Relaxed structures: Fm-3m K2S(110) on R-3m RbHoSe2(0001)

4 cells of K2S(110) on 10 of RbHoSe2(0001), with [001] along [1-100]; the film is strained by +0.2% and −1.8% in the plane and +0.7% along its normal. The learned potential PET-MAD placed the film on the substrate, for up to three pairs of terminations. DFT then relaxed up to 6 Å on each side of the interface, with the rest of the substrate held and the rest of the film rigid, and the same atoms of each slab alone.

The interface (30 Ho, 56 K, 30 Rb, 28 S and 60 Se atoms), relaxed in r2SCAN+rVV10:
204
Lattice="-6.2643 -3.6167 0 10.4405 -18.0834 0 0 0 53.76" pbc="T T F"
Rb 6.247 -18.098 6.571
Rb 4.159 -14.481 6.571
Rb 2.071 -10.864 6.571
Rb -0.017 -7.248 6.571
Rb -2.105 -3.631 6.571
Se 4.164 -19.297 8.693
Se 2.076 -15.68 8.693
Se 6.274 -15.667 8.688
Se -0.012 -12.063 8.693
Se 4.186 -12.051 8.688
Se -2.1 -8.447 8.693
Se 2.098 -8.434 8.688
Se -4.188 -4.83 8.693
Se 0.01 -4.817 8.688
Se -2.079 -1.201 8.688
Ho 4.157 -16.889 10.262
Ho 8.365 -16.873 10.253
Ho 2.069 -13.273 10.262
Ho 6.277 -13.257 10.253
Ho -0.02 -9.656 10.262
Ho 4.189 -9.64 10.253
Ho -2.108 -6.039 10.262
Ho 2.1 -6.023 10.253
Ho -4.196 -2.423 10.262
Ho 0.012 -2.407 10.253
Se 6.264 -18.083 11.836
Se 4.176 -14.467 11.836
Se 8.352 -14.467 11.836
Se 2.088 -10.85 11.836
Se 6.264 -10.85 11.836
Se 0 -7.233 11.836
Se 4.176 -7.233 11.836
Se -2.088 -3.617 11.836
Se 2.088 -3.617 11.836
Se 0 0 11.836
Rb 4.176 -19.289 14.234
Rb 2.088 -15.672 14.234
Rb 6.264 -15.672 14.234
Rb 0 -12.056 14.234
Rb 4.176 -12.056 14.234
Rb -2.088 -8.439 14.234
Rb 2.088 -8.439 14.234
Rb -4.176 -4.822 14.234
Rb 0 -4.822 14.234
Rb -2.088 -1.206 14.234
Se 4.176 -16.878 16.631
Se 8.352 -16.878 16.631
Se 2.088 -13.261 16.631
Se 6.264 -13.261 16.631
Se 0 -9.645 16.631
Se 4.176 -9.644 16.631
Se -2.088 -6.028 16.631
Se 2.088 -6.028 16.631
Se -4.176 -2.411 16.631
Se 0 -2.411 16.631
Ho 6.264 -18.083 18.183
Ho 4.176 -14.467 18.183
Ho 8.352 -14.467 18.183
Ho 2.088 -10.85 18.183
Ho 6.264 -10.85 18.183
Ho 0 -7.233 18.183
Ho 4.176 -7.233 18.183
Ho -2.088 -3.617 18.183
Ho 2.088 -3.617 18.183
Ho 0 0 18.183
Se 4.176 -19.289 19.735
Se 2.088 -15.672 19.735
Se 6.264 -15.672 19.735
Se 0 -12.056 19.735
Se 4.176 -12.056 19.735
Se -2.088 -8.439 19.735
Se 2.088 -8.439 19.735
Se -4.176 -4.822 19.735
Se 0 -4.822 19.735
Se -2.088 -1.206 19.735
Rb 4.176 -16.878 22.132
Rb 8.352 -16.878 22.132
Rb 2.088 -13.261 22.132
Rb 6.264 -13.261 22.132
Rb 0 -9.645 22.132
Rb 4.176 -9.644 22.132
Rb -2.088 -6.028 22.132
Rb 2.088 -6.028 22.132
Rb -4.176 -2.411 22.132
Rb 0 -2.411 22.132
Se 6.254 -18.091 24.513
Se 4.146 -14.473 24.525
Se 8.329 -14.467 24.537
Se 6.252 -10.862 24.527
Se -2.076 -10.828 24.531
Se 2.076 -10.841 24.509
Se 0.01 -7.231 24.538
Se -6.252 -3.63 24.532
Se -2.07 -3.647 24.53
Se -4.152 -7.232 24.55
Ho 4.169 -19.276 26.045
Ho -2.095 -1.239 26.032
Ho 2.041 -15.647 26.109
Ho 6.205 -15.644 26.061
Ho 0.009 -12.073 26.09
Ho 4.142 -12.046 26.095
Ho -2.049 -8.455 26.102
Ho 2.125 -8.452 26.079
Ho 0.047 -4.853 26.083
Ho -4.152 -4.828 26.08
Se 6.281 -20.473 27.623
Se 4.169 -16.879 27.616
Se 8.3 -16.946 27.568
Se 2.072 -13.259 27.602
Se 0.043 -9.64 27.644
Se 4.184 -9.643 27.595
Se 0.008 -2.435 27.626
Se 6.182 -13.258 27.682
Se -2.047 -6.009 27.65
Se 2.135 -6.032 27.657
K 8.274 -14.596 29.457
K 10.409 -18.066 29.563
K -4.075 -7.19 29.783
K -1.763 -11.066 29.93
Rb 2.236 -10.878 30.005
Rb 0.108 -7.264 30.022
Rb -2.056 -3.644 30.078
Rb 6.074 -18.074 30.186
Rb 3.643 -14.471 30.294
K 6.639 -12.139 31.481
S 0.381 -12.797 31.694
S -2.2 -8.492 31.836
S 3.262 -17.283 31.864
S -4.617 -3.911 31.931
K 4.607 -19.549 33.295
K -0.508 -10.506 33.337
K -3.706 -6.365 33.357
K 7.724 -14.705 34.122
S 5.047 -13.258 34.087
K 2.195 -12.273 34.096
K 5.043 -10.214 34.138
K -0.283 -1.166 34.135
S 7.392 -17.89 34.221
S 2.172 -8.995 34.221
K -0.508 -7.361 34.195
K 2.429 -5.964 34.153
S -0.237 -4.304 34.216
K 4.671 -16.24 34.266
K -2.98 -2.942 34.288
K 5.924 -18.803 36.796
S 3.053 -17.447 36.796
K 9.056 -16.994 36.796
K 3.314 -14.282 36.796
S 0.443 -12.926 36.796
K 6.446 -12.474 36.796
K 0.704 -9.761 36.796
S -2.167 -8.405 36.796
K 3.836 -7.953 36.796
K -1.906 -5.24 36.796
S -4.777 -3.884 36.796
K 1.226 -3.432 36.796
S 7.49 -17.899 39.418
K 4.619 -16.542 39.418
K 7.751 -14.734 39.418
S 4.88 -13.378 39.418
K 2.009 -12.022 39.418
K 5.141 -10.213 39.418
S 2.27 -8.857 39.418
K -0.601 -7.501 39.418
K 2.531 -5.692 39.418
S -0.34 -4.336 39.418
K -3.211 -2.98 39.418
K -0.079 -1.172 39.418
K 5.924 -18.803 42.041
S 3.053 -17.447 42.041
K 9.056 -16.994 42.041
K 3.314 -14.282 42.041
S 0.443 -12.926 42.041
K 6.446 -12.474 42.041
K 0.704 -9.761 42.041
S -2.167 -8.405 42.041
K 3.836 -7.953 42.041
K -1.906 -5.24 42.041
S -4.777 -3.884 42.041
K 1.226 -3.432 42.041
K 4.635 -16.537 44.609
K 7.742 -14.744 44.606
K 2.025 -12.016 44.609
K 5.132 -10.223 44.606
K -0.585 -7.495 44.609
K 2.522 -5.702 44.606
K -3.196 -2.974 44.609
K -0.088 -1.181 44.606
S 7.492 -17.901 44.718
S 4.881 -13.38 44.718
S 2.271 -8.859 44.718
S -0.339 -4.338 44.718
S 3.056 -17.455 47.098
S 0.446 -12.934 47.098
S -2.164 -8.413 47.098
S -4.774 -3.893 47.098
K 5.827 -18.868 47.25
K 9.158 -16.941 47.253
K 3.217 -14.347 47.25
K 6.548 -12.42 47.253
K 0.607 -9.826 47.25
K 3.938 -7.899 47.253
K -2.003 -5.305 47.25
K 1.328 -3.378 47.253

The strained slab of Fm-3m K2S(110) alone (56 K and 28 S atoms), relaxed in r2SCAN+rVV10:
84
Lattice="-6.2643 -3.6167 0 10.4405 -18.0834 0 0 0 28.8" pbc="T T F"
K 5.83 -18.889 6.57
K 9.161 -16.96 6.564
K 3.22 -14.368 6.57
K 6.551 -12.439 6.564
K 0.61 -9.847 6.57
K 3.941 -7.918 6.564
K -2 -5.326 6.57
K 1.331 -3.398 6.564
S 3.059 -17.475 6.721
S 0.449 -12.955 6.721
S -2.161 -8.434 6.721
S -4.771 -3.913 6.721
S 7.496 -17.92 9.102
S 4.886 -13.4 9.102
S 2.276 -8.879 9.102
S -0.334 -4.358 9.102
K 4.638 -16.557 9.209
K 7.746 -14.764 9.213
K 2.028 -12.036 9.209
K 5.136 -10.243 9.213
K -0.582 -7.515 9.209
K 2.526 -5.722 9.213
K -3.192 -2.994 9.209
K -0.084 -1.201 9.213
K 5.93 -18.822 11.778
S 3.059 -17.465 11.778
K 9.062 -17.013 11.778
K 3.32 -14.301 11.778
S 0.448 -12.945 11.778
K 6.452 -12.493 11.778
K 0.709 -9.78 11.778
S -2.162 -8.424 11.778
K 3.841 -7.972 11.778
K -1.901 -5.259 11.778
S -4.772 -3.903 11.778
K 1.231 -3.451 11.778
S 7.496 -17.918 14.401
K 4.625 -16.561 14.401
K 7.757 -14.753 14.401
S 4.886 -13.397 14.401
K 2.014 -12.04 14.401
K 5.147 -10.232 14.401
S 2.275 -8.876 14.401
K -0.596 -7.52 14.401
K 2.537 -5.711 14.401
S -0.335 -4.355 14.401
K -3.206 -2.999 14.401
K -0.074 -1.19 14.401
K 5.93 -18.822 17.023
S 3.059 -17.465 17.023
K 9.062 -17.013 17.023
K 3.32 -14.301 17.023
S 0.448 -12.945 17.023
K 6.452 -12.493 17.023
K 0.709 -9.78 17.023
S -2.162 -8.424 17.023
K 3.841 -7.972 17.023
K -1.901 -5.259 17.023
S -4.772 -3.903 17.023
K 1.231 -3.451 17.023
K 4.64 -16.556 19.592
K 7.748 -14.763 19.588
K 2.03 -12.035 19.592
K 5.138 -10.242 19.588
K -0.58 -7.514 19.592
K 2.528 -5.721 19.588
K -3.19 -2.993 19.592
K -0.082 -1.2 19.588
S 7.497 -17.919 19.7
S 4.887 -13.399 19.7
S 2.277 -8.878 19.7
S -0.334 -4.357 19.7
S 3.062 -17.474 22.08
S 0.451 -12.953 22.08
S -2.159 -8.432 22.08
S -4.769 -3.912 22.08
K 5.833 -18.887 22.233
K 9.164 -16.959 22.236
K 3.223 -14.366 22.233
K 6.553 -12.439 22.236
K 0.613 -9.845 22.233
K 3.943 -7.918 22.236
K -1.998 -5.324 22.233
K 1.333 -3.397 22.236
